Relaxed surfaces of CdPAs (Pna21)

Miller indices refer to the conventional cell with roughly a = 10.2 Å, b = 5.6 Å, c = 5.4 Å. A slab's termination, or an adsorbate's site, needn't be the most stable one. Unless it was free, the lattice is the bulk crystal's, which may come from another functional.

A (100) slab (8 As, 8 Cd and 8 P atoms), relaxed in r2SCAN:
24
Lattice="5.3918 0 0 0 5.5801 0 0 0 32.7498" pbc="T T F"
P 2.092 5.368 7.368
Cd 3.824 3.55 7.67
As 3.209 1.242 8.742
As 0.65 4.278 8.875
P 4.929 0.32 10.055
Cd 1.34 2.121 10.442
Cd 4.063 4.911 12.234
P 2.243 3.112 12.607
As 3.27 1.438 13.788
As 0.576 4.095 13.921
P 4.936 2.424 15.1
Cd 1.361 0.624 15.474
Cd 4.057 3.414 17.276
P 2.24 5.214 17.649
As 3.272 1.305 18.829
As 0.574 4.228 18.962
P 4.938 0.322 20.143
Cd 1.367 2.121 20.516
Cd 4.036 4.911 22.307
P 2.233 3.11 22.695
As 3.346 1.488 23.874
As 0.513 4.032 24.007
Cd 1.128 0.76 25.08
P 4.788 2.578 25.382

A (110) slab (12 As, 12 Cd and 12 P atoms), relaxed in r2SCAN:
36
Lattice="5.3918 0 0 0 11.5269 0 0 0 28.5877" pbc="T T F"
As 0.282 4.031 8.096
As 3.381 9.637 8.057
Cd 1.396 1.758 8.204
P 2.233 5.331 8.338
Cd 1.553 7.731 8.677
P 2.358 11.297 9.245
P 4.906 8.915 9.713
P 4.829 3.555 10.226
As 3.102 5.134 10.456
Cd 4.115 1.127 10.606
As 0.568 10.717 10.657
Cd 4.001 7.444 11.609
Cd 1.249 4.032 12.009
As 3.215 0.727 13.129
As 0.514 6.403 13.169
Cd 1.283 10.394 13.271
P 2.188 8.025 13.379
P 2.175 2.609 13.933
P 4.871 0.092 14.655
P 4.884 6.203 15.209
Cd 3.979 3.834 15.316
As 3.21 7.825 15.418
As 0.519 1.974 15.459
Cd 3.945 10.196 16.578
Cd 1.305 6.785 16.979
As 3.264 3.511 17.93
Cd 1.419 1.574 17.982
As 0.406 9.094 18.131
P 2.133 10.673 18.362
P 2.21 5.313 18.875
P 5.054 2.931 19.342
Cd 4.249 6.497 19.911
P 4.929 8.897 20.25
Cd 4.092 0.944 20.384
As 0.685 4.591 20.531
As 2.978 10.197 20.492

A (111) slab (12 As, 12 Cd and 12 P atoms), relaxed in r2SCAN with the first 12 atoms held:
36
Lattice="7.7594 0 0 3.7466 10.8059 0 0 0 23.6619" pbc="T T F"
Cd 8.112 8.124 10.809
As 6.198 6.263 10.956
As 2.415 6.35 11.089
P 5.844 2.071 11.462
Cd 4.232 9.807 11.456
Cd 3.287 2.4 11.646
P 4.332 7.303 11.907
Cd 7.166 4.082 12.293
P 1.964 4.45 12.376
As 6.331 0.285 12.812
P 8.211 9.681 12.822
As 2.548 0.131 12.853
As 9.849 7.564 7.058
As 6.257 7.554 7.267
P 1.938 3.385 7.628
Cd 4.117 8.981 7.866
P 8.136 8.451 8.265
Cd 7.42 4.032 8.372
Cd 4.282 0.117 8.473
Cd 3.057 5.492 8.593
P 5.695 5.82 8.734
As 2.312 1.74 9.145
P 0.458 0.312 9.231
As 6.341 1.626 9.2
Cd 4.442 6.513 14.416
As 2.399 4.827 14.615
As 6.52 4.845 14.753
Cd 8.202 8.272 15.03
P 2.102 0.727 15.074
Cd 7.306 1.284 15.317
Cd 3.798 2.533 15.512
P 8.382 5.811 15.709
P 4.35 8.511 16.048
As 10.294 9.629 16.168
P 6.036 3.224 16.312
As 6.278 9.681 16.371

A (010) slab (8 As, 8 Cd and 8 P atoms), relaxed in r2SCAN with the first 10 atoms held:
24
Lattice="5.3918 0 0 0 10.0863 0 0 0 25.2388" pbc="T T F"
P 4.906 3.796 10.667
Cd 1.329 8.466 10.968
As 3.238 5.108 11.651
As 3.238 0.064 11.786
Cd 1.329 3.423 12.469
P 4.906 8.839 12.77
P 2.21 1.248 13.457
Cd 4.025 6.663 13.758
As 0.543 10.022 14.441
As 0.543 4.979 14.576
P 4.381 8.981 7.476
P 2.821 0.351 7.845
Cd 4.205 6.68 8.57
As 0.685 9.978 8.754
As 0.627 4.786 8.894
Cd 4.067 1.644 9.712
P 2.123 6.237 9.998
Cd 3.884 1.406 15.473
P 2.288 6.215 15.638
P 4.876 3.73 16.151
Cd 1.941 8.63 16.387
Cd 1.646 2.883 17.336
As 3.343 5.06 17.337
As 2.796 0.554 17.753
